Relaxed structures from a DFT study of these cases:
- a 2-atom Ir cluster on Mo(110), with half a layer of O in threefold hollows (2×1)
- a single Ir adatom on Mo(110), with half a layer of O in threefold hollows (2×1)
- a 3-atom Ir cluster on Mo(110), with half a layer of O in threefold hollows (2×1)

They can include metastable forms and reference structures, such as a clean host or a free molecule. Learned potentials proposed many of the starting structures, and made any amorphous part.

A slab (IrMo64O8), relaxed in r2SCAN+rVV10 with the first 32 atoms held:
73
Lattice="10.8912 0 0 -3.6304 10.2683 0 0 0 26.3" pbc="T T F"
Mo 0.908 1.284 2
Mo 3.63 1.284 2
Mo 6.353 1.284 2
Mo 9.076 1.284 2
Mo 0 3.851 2
Mo 2.723 3.851 2
Mo 5.446 3.851 2
Mo 8.168 3.851 2
Mo -0.908 6.418 2
Mo 1.815 6.418 2
Mo 4.538 6.418 2
Mo 7.261 6.418 2
Mo -1.815 8.985 2
Mo 0.908 8.985 2
Mo 3.63 8.985 2
Mo 6.353 8.985 2
Mo 0 0 4.223
Mo 2.723 0 4.223
Mo 5.446 0 4.223
Mo 8.168 0 4.223
Mo -0.908 2.567 4.223
Mo 1.815 2.567 4.223
Mo 4.538 2.567 4.223
Mo 7.261 2.567 4.223
Mo -1.815 5.134 4.223
Mo 0.908 5.134 4.223
Mo 3.63 5.134 4.223
Mo 6.353 5.134 4.223
Mo -2.723 7.701 4.223
Mo 0 7.701 4.223
Mo 2.723 7.701 4.223
Mo 5.446 7.701 4.223
Mo 3.598 1.289 6.405
Mo 2.705 3.865 6.419
Mo 1.804 6.438 6.421
Mo 7.247 6.413 6.447
Mo -0.888 6.455 6.445
Mo 0.895 9.002 6.412
Mo 6.342 8.999 6.446
Mo 0.884 1.302 6.483
Mo 6.338 1.275 6.456
Mo 9.042 1.302 6.452
Mo 5.442 3.848 6.493
Mo -0.013 3.872 6.496
Mo 8.155 3.869 6.488
Mo 4.538 6.416 6.475
Mo -1.831 8.999 6.482
Mo 3.631 8.985 6.482
Mo 5.312 0.067 8.6
Mo 10.765 0.138 8.642
Mo 4.394 2.623 8.599
Mo 3.55 5.22 8.616
Mo 2.637 7.768 8.621
Mo 8.094 7.757 8.643
Mo 1.803 2.543 8.68
Mo 9.858 2.624 8.714
Mo 0.943 5.122 8.68
Mo -1.839 5.334 8.683
Mo 5.484 7.641 8.695
Mo 0.039 7.714 8.671
Mo -0.901 10.245 8.687
Mo 4.536 10.215 8.702
Mo 7.206 2.451 8.754
Mo 6.4 5.044 8.775
O 6.686 0.82 9.833
O 1.311 0.92 9.819
O 0.455 3.507 9.831
O 4.964 6.027 9.829
O -1.426 8.631 9.808
O 4.04 8.58 9.806
O 5.675 3.374 9.855
O -0.339 6.154 9.856
Ir 8.325 3.957 10.448

A slab (IrMo64O8), relaxed in r2SCAN+rVV10 with the first 32 atoms held:
73
Lattice="10.8912 0 0 -3.6304 10.2683 0 0 0 26.3" pbc="T T F"
Mo 0.908 1.284 2
Mo 3.63 1.284 2
Mo 6.353 1.284 2
Mo 9.076 1.284 2
Mo 0 3.851 2
Mo 2.723 3.851 2
Mo 5.446 3.851 2
Mo 8.168 3.851 2
Mo -0.908 6.418 2
Mo 1.815 6.418 2
Mo 4.538 6.418 2
Mo 7.261 6.418 2
Mo -1.815 8.985 2
Mo 0.908 8.985 2
Mo 3.63 8.985 2
Mo 6.353 8.985 2
Mo 0 0 4.223
Mo 2.723 0 4.223
Mo 5.446 0 4.223
Mo 8.168 0 4.223
Mo -0.908 2.567 4.223
Mo 1.815 2.567 4.223
Mo 4.538 2.567 4.223
Mo 7.261 2.567 4.223
Mo -1.815 5.134 4.223
Mo 0.908 5.134 4.223
Mo 3.63 5.134 4.223
Mo 6.353 5.134 4.223
Mo -2.723 7.701 4.223
Mo 0 7.701 4.223
Mo 2.723 7.701 4.223
Mo 5.446 7.701 4.223
Mo 3.634 1.29 6.427
Mo 2.728 3.855 6.439
Mo 8.147 3.853 6.441
Mo 1.807 6.418 6.414
Mo 7.255 6.45 6.427
Mo 0.88 8.957 6.386
Mo 3.61 8.976 6.448
Mo 6.311 9.017 6.442
Mo 0.909 1.304 6.495
Mo 6.35 1.28 6.502
Mo 9.06 1.304 6.487
Mo 0.017 3.879 6.45
Mo 5.443 3.853 6.495
Mo -0.919 6.42 6.483
Mo 4.537 6.42 6.48
Mo -1.832 9.007 6.477
Mo 3.551 5.182 8.635
Mo 9.017 5.182 8.635
Mo 2.598 7.777 8.597
Mo 8.041 7.837 8.624
Mo 1.682 10.233 8.586
Mo 10.766 0.059 8.708
Mo 1.867 2.529 8.679
Mo 4.527 2.605 8.732
Mo 9.905 2.75 8.675
Mo 0.964 5.11 8.68
Mo 6.395 5.179 8.663
Mo 0.018 7.644 8.683
Mo 5.433 7.7 8.69
Mo -0.907 10.219 8.662
Mo 7.251 2.567 8.761
Mo 4.557 10.22 8.78
O 1.349 0.888 9.818
O 5.783 1.342 9.828
O 0.545 3.519 9.84
O -0.506 6.037 9.812
O 4.925 6.084 9.785
O -1.408 8.594 9.801
O 3.951 8.61 9.831
O 5.993 3.702 9.864
Ir 9.101 1.334 10.495

A slab (IrMo64O8), relaxed in RPBE with the first 32 atoms held:
73
Lattice="10.8912 0 0 -3.6304 10.2683 0 0 0 26.3" pbc="T T F"
Mo 0.908 1.284 2
Mo 3.63 1.284 2
Mo 6.353 1.284 2
Mo 9.076 1.284 2
Mo 0 3.851 2
Mo 2.723 3.851 2
Mo 5.446 3.851 2
Mo 8.168 3.851 2
Mo -0.908 6.418 2
Mo 1.815 6.418 2
Mo 4.538 6.418 2
Mo 7.261 6.418 2
Mo -1.815 8.985 2
Mo 0.908 8.985 2
Mo 3.63 8.985 2
Mo 6.353 8.985 2
Mo 0 0 4.223
Mo 2.723 0 4.223
Mo 5.446 0 4.223
Mo 8.168 0 4.223
Mo -0.908 2.567 4.223
Mo 1.815 2.567 4.223
Mo 4.538 2.567 4.223
Mo 7.261 2.567 4.223
Mo -1.815 5.134 4.223
Mo 0.908 5.134 4.223
Mo 3.63 5.134 4.223
Mo 6.353 5.134 4.223
Mo -2.723 7.701 4.223
Mo 0 7.701 4.223
Mo 2.723 7.701 4.223
Mo 5.446 7.701 4.223
Mo 3.597 1.288 6.44
Mo 0.892 9.003 6.448
Mo 0.882 1.3 6.527
Mo 6.339 1.276 6.497
Mo 9.04 1.305 6.498
Mo 5.442 3.849 6.535
Mo -0.013 3.871 6.544
Mo 2.702 3.866 6.456
Mo 8.153 3.868 6.541
Mo -0.891 6.449 6.49
Mo 1.802 6.439 6.457
Mo 4.539 6.415 6.521
Mo 7.246 6.414 6.493
Mo -1.831 8.995 6.526
Mo 3.63 8.986 6.525
Mo 6.338 8.999 6.486
Mo 5.311 0.076 8.671
Mo 10.762 0.133 8.716
Mo 4.39 2.628 8.665
Mo 3.547 5.23 8.689
Mo 0.027 7.714 8.744
Mo 2.633 7.778 8.693
Mo 8.084 7.765 8.718
Mo 1.797 2.549 8.753
Mo 7.201 2.473 8.843
Mo 9.863 2.636 8.807
Mo 0.936 5.131 8.755
Mo -1.85 5.316 8.776
Mo 5.47 7.649 8.776
Mo -0.913 10.25 8.76
Mo 4.525 10.229 8.781
Mo 6.382 5.059 8.856
O 6.679 0.827 9.947
O 1.311 0.923 9.929
O -1.424 8.631 9.918
O 4.037 8.59 9.919
O 5.65 3.38 9.963
O 0.478 3.515 9.951
O 4.955 6.039 9.951
O -0.33 6.162 9.969
Ir 8.328 3.958 10.596

A slab (IrMo64O8), relaxed in PBEsol with the first 32 atoms held:
73
Lattice="10.8912 0 0 -3.6304 10.2683 0 0 0 26.3" pbc="T T F"
Mo 0.908 1.284 2
Mo 3.63 1.284 2
Mo 6.353 1.284 2
Mo 9.076 1.284 2
Mo 0 3.851 2
Mo 2.723 3.851 2
Mo 5.446 3.851 2
Mo 8.168 3.851 2
Mo -0.908 6.418 2
Mo 1.815 6.418 2
Mo 4.538 6.418 2
Mo 7.261 6.418 2
Mo -1.815 8.985 2
Mo 0.908 8.985 2
Mo 3.63 8.985 2
Mo 6.353 8.985 2
Mo 0 0 4.223
Mo 2.723 0 4.223
Mo 5.446 0 4.223
Mo 8.168 0 4.223
Mo -0.908 2.567 4.223
Mo 1.815 2.567 4.223
Mo 4.538 2.567 4.223
Mo 7.261 2.567 4.223
Mo -1.815 5.134 4.223
Mo 0.908 5.134 4.223
Mo 3.63 5.134 4.223
Mo 6.353 5.134 4.223
Mo -2.723 7.701 4.223
Mo 0 7.701 4.223
Mo 2.723 7.701 4.223
Mo 5.446 7.701 4.223
Mo 3.597 1.293 6.388
Mo 6.336 1.274 6.433
Mo 9.04 1.303 6.431
Mo 2.702 3.866 6.399
Mo 1.805 6.441 6.399
Mo 4.538 6.416 6.448
Mo 7.25 6.412 6.431
Mo -0.888 6.46 6.42
Mo 0.894 9.003 6.391
Mo 6.341 8.999 6.425
Mo 0.879 1.305 6.458
Mo 5.44 3.848 6.471
Mo -0.015 3.877 6.469
Mo 8.152 3.874 6.47
Mo -1.835 9.004 6.459
Mo 3.628 8.985 6.458
Mo 5.311 0.063 8.561
Mo 10.766 0.146 8.6
Mo 1.782 2.551 8.635
Mo 4.388 2.631 8.562
Mo 0.935 5.133 8.634
Mo 3.554 5.224 8.569
Mo 5.475 7.641 8.645
Mo 0.028 7.732 8.624
Mo 2.642 7.773 8.579
Mo 8.098 7.78 8.604
Mo -0.916 10.258 8.641
Mo 7.171 2.422 8.695
Mo 9.843 2.644 8.661
Mo 6.399 5.034 8.739
Mo -1.813 5.381 8.651
Mo 4.525 10.21 8.656
O 6.688 0.795 9.797
O 1.31 0.926 9.775
O 5.704 3.363 9.814
O 0.447 3.513 9.78
O 4.975 6.014 9.774
O -0.316 6.171 9.82
O -1.412 8.642 9.768
O 4.053 8.57 9.762
Ir 8.302 3.969 10.357

A slab (Ir2Mo64O8), relaxed in r2SCAN+rVV10 with the first 32 atoms held:
74
Lattice="10.8912 0 0 -3.6304 10.2683 0 0 0 26.3" pbc="T T F"
Mo 0.908 1.284 2
Mo 3.63 1.284 2
Mo 6.353 1.284 2
Mo 9.076 1.284 2
Mo 0 3.851 2
Mo 2.723 3.851 2
Mo 5.446 3.851 2
Mo 8.168 3.851 2
Mo -0.908 6.418 2
Mo 1.815 6.418 2
Mo 4.538 6.418 2
Mo 7.261 6.418 2
Mo -1.815 8.985 2
Mo 0.908 8.985 2
Mo 3.63 8.985 2
Mo 6.353 8.985 2
Mo 0 0 4.223
Mo 2.723 0 4.223
Mo 5.446 0 4.223
Mo 8.168 0 4.223
Mo -0.908 2.567 4.223
Mo 1.815 2.567 4.223
Mo 4.538 2.567 4.223
Mo 7.261 2.567 4.223
Mo -1.815 5.134 4.223
Mo 0.908 5.134 4.223
Mo 3.63 5.134 4.223
Mo 6.353 5.134 4.223
Mo -2.723 7.701 4.223
Mo 0 7.701 4.223
Mo 2.723 7.701 4.223
Mo 5.446 7.701 4.223
Mo 3.631 1.324 6.392
Mo 8.155 3.817 6.428
Mo 7.245 6.399 6.397
Mo 0.903 9.006 6.436
Mo 6.356 8.982 6.431
Mo 0.905 1.297 6.472
Mo 6.351 1.287 6.453
Mo 9.077 1.276 6.451
Mo 5.431 3.845 6.475
Mo -0.025 3.868 6.503
Mo 2.68 3.893 6.459
Mo -0.943 6.429 6.481
Mo 4.528 6.419 6.475
Mo 1.757 6.452 6.452
Mo -1.826 8.988 6.488
Mo 3.628 8.998 6.497
Mo 2.752 0.181 8.568
Mo 4.47 2.651 8.625
Mo 6.295 5.096 8.641
Mo 8.875 5.067 8.646
Mo 3.458 5.273 8.65
Mo 8.076 7.584 8.629
Mo 5.339 0.16 8.663
Mo 7.252 2.499 8.723
Mo 9.942 2.547 8.67
Mo 1.817 2.629 8.682
Mo 0.824 5.202 8.745
Mo 5.46 7.647 8.67
Mo 2.658 7.748 8.651
Mo 4.591 10.217 8.696
Mo 7.235 10.237 8.697
Mo 0.029 7.847 8.787
O 0.453 3.546 9.839
O 5.813 3.494 9.819
O 4.917 6.011 9.804
O 4.122 8.584 9.817
O 1.394 0.884 9.948
O 6.849 0.888 9.864
O 8.653 3.455 9.89
O 1.438 8.779 9.861
Ir -1.834 9.039 10.399
Ir -1.21 6.543 10.504

A slab (Ir2Mo64O8), relaxed in RPBE with the first 32 atoms held:
74
Lattice="10.8912 0 0 -3.6304 10.2683 0 0 0 26.3" pbc="T T F"
Mo 0.908 1.284 2
Mo 3.63 1.284 2
Mo 6.353 1.284 2
Mo 9.076 1.284 2
Mo 0 3.851 2
Mo 2.723 3.851 2
Mo 5.446 3.851 2
Mo 8.168 3.851 2
Mo -0.908 6.418 2
Mo 1.815 6.418 2
Mo 4.538 6.418 2
Mo 7.261 6.418 2
Mo -1.815 8.985 2
Mo 0.908 8.985 2
Mo 3.63 8.985 2
Mo 6.353 8.985 2
Mo 0 0 4.223
Mo 2.723 0 4.223
Mo 5.446 0 4.223
Mo 8.168 0 4.223
Mo -0.908 2.567 4.223
Mo 1.815 2.567 4.223
Mo 4.538 2.567 4.223
Mo 7.261 2.567 4.223
Mo -1.815 5.134 4.223
Mo 0.908 5.134 4.223
Mo 3.63 5.134 4.223
Mo 6.353 5.134 4.223
Mo -2.723 7.701 4.223
Mo 0 7.701 4.223
Mo 2.723 7.701 4.223
Mo 5.446 7.701 4.223
Mo 3.63 1.32 6.431
Mo 7.245 6.401 6.438
Mo 0.904 1.296 6.515
Mo 6.353 1.286 6.492
Mo 9.077 1.278 6.492
Mo 5.433 3.844 6.514
Mo 8.155 3.818 6.466
Mo -0.025 3.867 6.548
Mo 2.677 3.894 6.494
Mo -0.943 6.431 6.527
Mo 4.526 6.419 6.519
Mo 1.755 6.456 6.495
Mo -1.826 8.987 6.539
Mo 0.9 9.008 6.481
Mo 3.629 8.998 6.541
Mo 6.356 8.982 6.473
Mo 2.743 0.182 8.652
Mo 5.344 0.159 8.744
Mo 9.943 2.554 8.749
Mo 4.458 2.66 8.689
Mo 6.28 5.094 8.718
Mo 8.87 5.065 8.718
Mo 3.455 5.277 8.722
Mo 8.076 7.584 8.715
Mo 5.457 7.651 8.746
Mo 2.657 7.766 8.733
Mo 7.243 2.503 8.803
Mo 1.813 2.641 8.754
Mo 0.815 5.215 8.826
Mo 4.585 10.224 8.772
Mo 7.237 10.241 8.775
Mo 0.015 7.852 8.875
O 5.801 3.488 9.927
O 4.914 6.014 9.914
O 4.139 8.589 9.933
O 6.85 0.892 9.98
O 8.655 3.448 10.004
O 0.474 3.56 9.956
O 1.431 8.777 9.982
O 1.394 0.887 10.073
Ir -1.839 9.033 10.525
Ir -1.208 6.517 10.635

A slab (Ir2Mo64O8), relaxed in PBEsol with the first 32 atoms held:
74
Lattice="10.8912 0 0 -3.6304 10.2683 0 0 0 26.3" pbc="T T F"
Mo 0.908 1.284 2
Mo 3.63 1.284 2
Mo 6.353 1.284 2
Mo 9.076 1.284 2
Mo 0 3.851 2
Mo 2.723 3.851 2
Mo 5.446 3.851 2
Mo 8.168 3.851 2
Mo -0.908 6.418 2
Mo 1.815 6.418 2
Mo 4.538 6.418 2
Mo 7.261 6.418 2
Mo -1.815 8.985 2
Mo 0.908 8.985 2
Mo 3.63 8.985 2
Mo 6.353 8.985 2
Mo 0 0 4.223
Mo 2.723 0 4.223
Mo 5.446 0 4.223
Mo 8.168 0 4.223
Mo -0.908 2.567 4.223
Mo 1.815 2.567 4.223
Mo 4.538 2.567 4.223
Mo 7.261 2.567 4.223
Mo -1.815 5.134 4.223
Mo 0.908 5.134 4.223
Mo 3.63 5.134 4.223
Mo 6.353 5.134 4.223
Mo -2.723 7.701 4.223
Mo 0 7.701 4.223
Mo 2.723 7.701 4.223
Mo 5.446 7.701 4.223
Mo 0.905 1.297 6.447
Mo 3.633 1.329 6.371
Mo 6.35 1.287 6.427
Mo 9.079 1.274 6.429
Mo 5.427 3.846 6.449
Mo 8.153 3.813 6.407
Mo 2.676 3.899 6.434
Mo 7.245 6.394 6.377
Mo 1.752 6.456 6.434
Mo 0.902 9.011 6.417
Mo 6.357 8.981 6.409
Mo -0.028 3.87 6.479
Mo -0.948 6.429 6.459
Mo 4.526 6.42 6.453
Mo -1.827 8.991 6.467
Mo 3.628 9 6.473
Mo 2.752 0.2 8.531
Mo 5.353 0.168 8.627
Mo 9.947 2.542 8.629
Mo 1.805 2.647 8.635
Mo 4.464 2.667 8.58
Mo 8.866 5.021 8.616
Mo 6.276 5.095 8.601
Mo 3.455 5.277 8.61
Mo 5.455 7.649 8.628
Mo 8.075 7.572 8.584
Mo 2.67 7.764 8.612
Mo 7.23 2.502 8.672
Mo 0.791 5.215 8.705
Mo 0.037 7.903 8.743
Mo 4.584 10.222 8.651
Mo 7.255 10.226 8.656
O 6.859 0.886 9.823
O 8.645 3.409 9.847
O 0.456 3.548 9.791
O 5.817 3.492 9.777
O 4.914 6.016 9.759
O 4.135 8.589 9.777
O 1.457 8.79 9.82
O 1.395 0.912 9.886
Ir -1.844 9.044 10.343
Ir -1.206 6.54 10.384

A slab (Ir3Mo64O8), relaxed in r2SCAN+rVV10 with the first 32 atoms held:
75
Lattice="10.8912 0 0 -3.6304 10.2683 0 0 0 26.3" pbc="T T F"
Mo 0.908 1.284 2
Mo 3.63 1.284 2
Mo 6.353 1.284 2
Mo 9.076 1.284 2
Mo 0 3.851 2
Mo 2.723 3.851 2
Mo 5.446 3.851 2
Mo 8.168 3.851 2
Mo -0.908 6.418 2
Mo 1.815 6.418 2
Mo 4.538 6.418 2
Mo 7.261 6.418 2
Mo -1.815 8.985 2
Mo 0.908 8.985 2
Mo 3.63 8.985 2
Mo 6.353 8.985 2
Mo 0 0 4.223
Mo 2.723 0 4.223
Mo 5.446 0 4.223
Mo 8.168 0 4.223
Mo -0.908 2.567 4.223
Mo 1.815 2.567 4.223
Mo 4.538 2.567 4.223
Mo 7.261 2.567 4.223
Mo -1.815 5.134 4.223
Mo 0.908 5.134 4.223
Mo 3.63 5.134 4.223
Mo 6.353 5.134 4.223
Mo -2.723 7.701 4.223
Mo 0 7.701 4.223
Mo 2.723 7.701 4.223
Mo 5.446 7.701 4.223
Mo 6.341 1.292 6.426
Mo 5.454 3.869 6.39
Mo 4.548 6.444 6.391
Mo 3.633 9.004 6.392
Mo 0.921 1.227 6.456
Mo 3.646 1.273 6.48
Mo 9.062 1.267 6.469
Mo 0.025 3.802 6.469
Mo 2.751 3.846 6.484
Mo 8.168 3.833 6.475
Mo -0.864 6.369 6.485
Mo 1.847 6.409 6.484
Mo 7.265 6.401 6.467
Mo -1.8 8.931 6.456
Mo 0.932 8.984 6.468
Mo 6.346 8.969 6.461
Mo 5.474 0.038 8.64
Mo 4.613 2.695 8.635
Mo 3.754 5.266 8.614
Mo 2.802 7.833 8.617
Mo 5.461 7.821 8.645
Mo 8.122 0.109 8.667
Mo 1.862 2.256 8.729
Mo -0.842 2.464 8.7
Mo 7.246 2.692 8.661
Mo -1.718 5.066 8.719
Mo 6.358 5.257 8.653
Mo 0.135 7.475 8.733
Mo -2.63 7.595 8.71
Mo -0.855 9.944 8.721
Mo -3.572 10.174 8.689
Mo 0.998 4.776 8.792
O 7.653 4.283 9.849
O 5.809 9.409 9.843
O 0.44 1.502 9.911
O 8.524 1.704 9.853
O -0.461 4.068 9.934
O -1.274 6.694 9.911
O 6.746 6.841 9.854
O -2.269 9.211 9.907
Ir 3.754 1.186 10.399
Ir 2.958 3.78 10.432
Ir 2.084 6.363 10.396

A slab (Ir3Mo64O8), relaxed in RPBE with the first 32 atoms held:
75
Lattice="10.8912 0 0 -3.6304 10.2683 0 0 0 26.3" pbc="T T F"
Mo 0.908 1.284 2
Mo 3.63 1.284 2
Mo 6.353 1.284 2
Mo 9.076 1.284 2
Mo 0 3.851 2
Mo 2.723 3.851 2
Mo 5.446 3.851 2
Mo 8.168 3.851 2
Mo -0.908 6.418 2
Mo 1.815 6.418 2
Mo 4.538 6.418 2
Mo 7.261 6.418 2
Mo -1.815 8.985 2
Mo 0.908 8.985 2
Mo 3.63 8.985 2
Mo 6.353 8.985 2
Mo 0 0 4.223
Mo 2.723 0 4.223
Mo 5.446 0 4.223
Mo 8.168 0 4.223
Mo -0.908 2.567 4.223
Mo 1.815 2.567 4.223
Mo 4.538 2.567 4.223
Mo 7.261 2.567 4.223
Mo -1.815 5.134 4.223
Mo 0.908 5.134 4.223
Mo 3.63 5.134 4.223
Mo 6.353 5.134 4.223
Mo -2.723 7.701 4.223
Mo 0 7.701 4.223
Mo 2.723 7.701 4.223
Mo 5.446 7.701 4.223
Mo 5.451 3.868 6.428
Mo 4.549 6.442 6.427
Mo 3.634 9.003 6.426
Mo 0.917 1.23 6.5
Mo 3.646 1.27 6.529
Mo 6.343 1.293 6.461
Mo 9.064 1.269 6.511
Mo 0.026 3.803 6.515
Mo 2.751 3.844 6.535
Mo 8.169 3.835 6.517
Mo -0.867 6.369 6.527
Mo 1.846 6.409 6.533
Mo 7.267 6.402 6.507
Mo -1.802 8.933 6.496
Mo 0.933 8.981 6.505
Mo 6.348 8.971 6.5
Mo 5.478 0.032 8.718
Mo 8.126 0.115 8.739
Mo 4.614 2.685 8.719
Mo 7.251 2.696 8.732
Mo 3.748 5.265 8.697
Mo 6.363 5.263 8.724
Mo 2.807 7.831 8.688
Mo 5.465 7.827 8.717
Mo 1.879 2.237 8.82
Mo -0.838 2.465 8.79
Mo -1.713 5.06 8.804
Mo 0.143 7.46 8.817
Mo -2.625 7.598 8.794
Mo -0.84 9.93 8.793
Mo -3.568 10.172 8.775
Mo 1.016 4.769 8.879
O 0.443 1.503 10.029
O 8.509 1.704 9.966
O 7.638 4.285 9.96
O -1.275 6.696 10.025
O 6.736 6.842 9.961
O -2.261 9.214 10.019
O 5.794 9.409 9.955
O -0.455 4.073 10.052
Ir 3.795 1.165 10.527
Ir 2.086 6.399 10.525
Ir 2.981 3.784 10.557

A slab (Ir3Mo64O8), relaxed in PBEsol with the first 32 atoms held:
75
Lattice="10.8912 0 0 -3.6304 10.2683 0 0 0 26.3" pbc="T T F"
Mo 0.908 1.284 2
Mo 3.63 1.284 2
Mo 6.353 1.284 2
Mo 9.076 1.284 2
Mo 0 3.851 2
Mo 2.723 3.851 2
Mo 5.446 3.851 2
Mo 8.168 3.851 2
Mo -0.908 6.418 2
Mo 1.815 6.418 2
Mo 4.538 6.418 2
Mo 7.261 6.418 2
Mo -1.815 8.985 2
Mo 0.908 8.985 2
Mo 3.63 8.985 2
Mo 6.353 8.985 2
Mo 0 0 4.223
Mo 2.723 0 4.223
Mo 5.446 0 4.223
Mo 8.168 0 4.223
Mo -0.908 2.567 4.223
Mo 1.815 2.567 4.223
Mo 4.538 2.567 4.223
Mo 7.261 2.567 4.223
Mo -1.815 5.134 4.223
Mo 0.908 5.134 4.223
Mo 3.63 5.134 4.223
Mo 6.353 5.134 4.223
Mo -2.723 7.701 4.223
Mo 0 7.701 4.223
Mo 2.723 7.701 4.223
Mo 5.446 7.701 4.223
Mo 0.919 1.223 6.431
Mo 6.342 1.294 6.406
Mo 9.063 1.266 6.444
Mo 0.027 3.798 6.444
Mo 8.171 3.832 6.45
Mo 5.456 3.873 6.368
Mo 4.551 6.45 6.369
Mo 7.269 6.401 6.44
Mo -1.8 8.927 6.432
Mo 0.934 8.984 6.448
Mo 3.636 9.008 6.372
Mo 6.349 8.968 6.434
Mo 3.645 1.272 6.463
Mo 2.752 3.846 6.465
Mo -0.863 6.366 6.459
Mo 1.848 6.411 6.469
Mo 5.468 0.049 8.6
Mo 8.131 0.11 8.624
Mo 4.617 2.717 8.591
Mo 7.256 2.691 8.62
Mo 3.754 5.292 8.571
Mo 6.37 5.257 8.611
Mo 5.47 7.821 8.604
Mo 2.809 7.854 8.579
Mo -3.571 10.165 8.649
Mo 1.868 2.221 8.691
Mo -0.841 2.458 8.662
Mo 1.004 4.749 8.749
Mo -1.715 5.058 8.679
Mo 0.147 7.45 8.693
Mo -2.624 7.589 8.669
Mo -0.855 9.915 8.681
O 8.523 1.702 9.81
O 7.655 4.284 9.807
O 6.747 6.841 9.808
O 5.807 9.409 9.799
O 0.433 1.494 9.867
O -0.464 4.059 9.888
O -1.274 6.686 9.863
O -2.275 9.204 9.864
Ir 3.756 1.195 10.33
Ir 2.088 6.353 10.332
Ir 2.96 3.78 10.363
